Relaxed structures: V15Rh

One point defect at a time was put into V15Rh: V vacancy (site 1 of 4); Rh-on-V antisite (site 2 of 4). The perfect cell has 32 atoms. Its lattice was held, and the atoms relaxed.

V15Rh (Pm-3m), relaxed in r2SCAN:
{"group": "Pm-3m", "cell": {"a": 5.955}, "sites": [["Rh", "1b", 0.5, 0.5, 0.5], ["V", "1a", 0, 0, 0], ["V", "3c", 0, 0.5, 0.5], ["V", "3d", 0, 0, 0.5], ["V", "8g", 0.2487, 0.2487, 0.2487]]}

V15Rh (Pm-3m), relaxed in PBEsol:
{"group": "Pm-3m", "cell": {"a": 5.911}, "sites": [["Rh", "1b", 0.5, 0.5, 0.5], ["V", "1a", 0, 0, 0], ["V", "3c", 0, 0.5, 0.5], ["V", "3d", 0, 0, 0.5], ["V", "8g", 0.2483, 0.2483, 0.2483]]}

V15Rh (Pm-3m), relaxed in r2SCAN+SOC:
{"group": "Pm-3m", "cell": {"a": 5.955}, "sites": [["Rh", "1b", 0.5, 0.5, 0.5], ["V", "1a", 0, 0, 0], ["V", "3c", 0, 0.5, 0.5], ["V", "3d", 0, 0, 0.5], ["V", "8g", 0.2487, 0.2487, 0.2487]]}

A neutral V vacancy (site 1 of 4) in V15Rh (Pm-3m), 32-atom cell, relaxed in r2SCAN:
{"group": "Fm-3m", "cell": {"a": 11.91}, "sites": [["Rh", "8c", 0.25, 0.25, 0.25], ["V", "4b", 0, 0, 0.5], ["V", "24d", 0, 0.25, 0.25], ["V", "24e", 0, 0, 0.2577], ["V", "32f", 0.1152, 0.1152, 0.1152], ["V", "32f", 0.1273, 0.1273, 0.3727]]}

A neutral V vacancy (site 1 of 4) in V15Rh (Pm-3m), 32-atom cell, relaxed in PBEsol:
{"group": "Fm-3m", "cell": {"a": 11.822}, "sites": [["Rh", "8c", 0.25, 0.25, 0.25], ["V", "4b", 0, 0, 0.5], ["V", "24d", 0, 0.25, 0.25], ["V", "24e", 0, 0, 0.2568], ["V", "32f", 0.1165, 0.1165, 0.1165], ["V", "32f", 0.1266, 0.1266, 0.3734]]}

A neutral V vacancy (site 1 of 4) in V15Rh (Pm-3m), 32-atom cell, relaxed in r2SCAN+SOC:
{"group": "Fm-3m", "cell": {"a": 11.91}, "sites": [["Rh", "8c", 0.25, 0.25, 0.25], ["V", "4b", 0, 0, 0.5], ["V", "24d", 0, 0.25, 0.25], ["V", "24e", 0, 0, 0.2577], ["V", "32f", 0.1152, 0.1152, 0.1152], ["V", "32f", 0.1273, 0.1273, 0.3727]]}

A neutral Rh-on-V antisite (site 2 of 4) in V15Rh (Pm-3m), 32-atom cell, relaxed in r2SCAN:
{"group": "I4/mmm", "cell": {"a": 8.421, "c": 11.91}, "sites": [["Rh", "2a", 0, 0, 0], ["Rh", "4e", 0, 0, 0.2493], ["V", "2b", 0, 0, 0.5], ["V", "4c", 0, 0.5, 0], ["V", "4d", 0, 0.5, 0.25], ["V", "8f", 0.25, 0.25, 0.25], ["V", "8h", 0.2483, 0.2483, 0.5], ["V", "16n", 0, 0.2518, 0.376], ["V", "16n", 0, 0.2533, 0.1252]]}

A neutral Rh-on-V antisite (site 2 of 4) in V15Rh (Pm-3m), 32-atom cell, relaxed in PBEsol:
{"group": "I4/mmm", "cell": {"a": 8.36, "c": 11.822}, "sites": [["Rh", "2a", 0, 0, 0], ["Rh", "4e", 0, 0, 0.249], ["V", "2b", 0, 0, 0.5], ["V", "4c", 0, 0.5, 0], ["V", "4d", 0, 0.5, 0.25], ["V", "8f", 0.25, 0.25, 0.25], ["V", "8h", 0.2487, 0.2487, 0.5], ["V", "16n", 0, 0.2521, 0.3761], ["V", "16n", 0, 0.254, 0.1251]]}

A neutral Rh-on-V antisite (site 2 of 4) in V15Rh (Pm-3m), 32-atom cell, relaxed in r2SCAN+SOC:
{"group": "I4/mmm", "cell": {"a": 8.422, "c": 11.91}, "sites": [["Rh", "2a", 0, 0, 0], ["Rh", "4e", 0, 0, 0.2493], ["V", "2b", 0, 0, 0.5], ["V", "4c", 0, 0.5, 0], ["V", "4d", 0, 0.5, 0.25], ["V", "8f", 0.25, 0.25, 0.25], ["V", "8h", 0.2483, 0.2483, 0.5], ["V", "16n", 0, 0.2518, 0.376], ["V", "16n", 0, 0.2533, 0.1252]]}
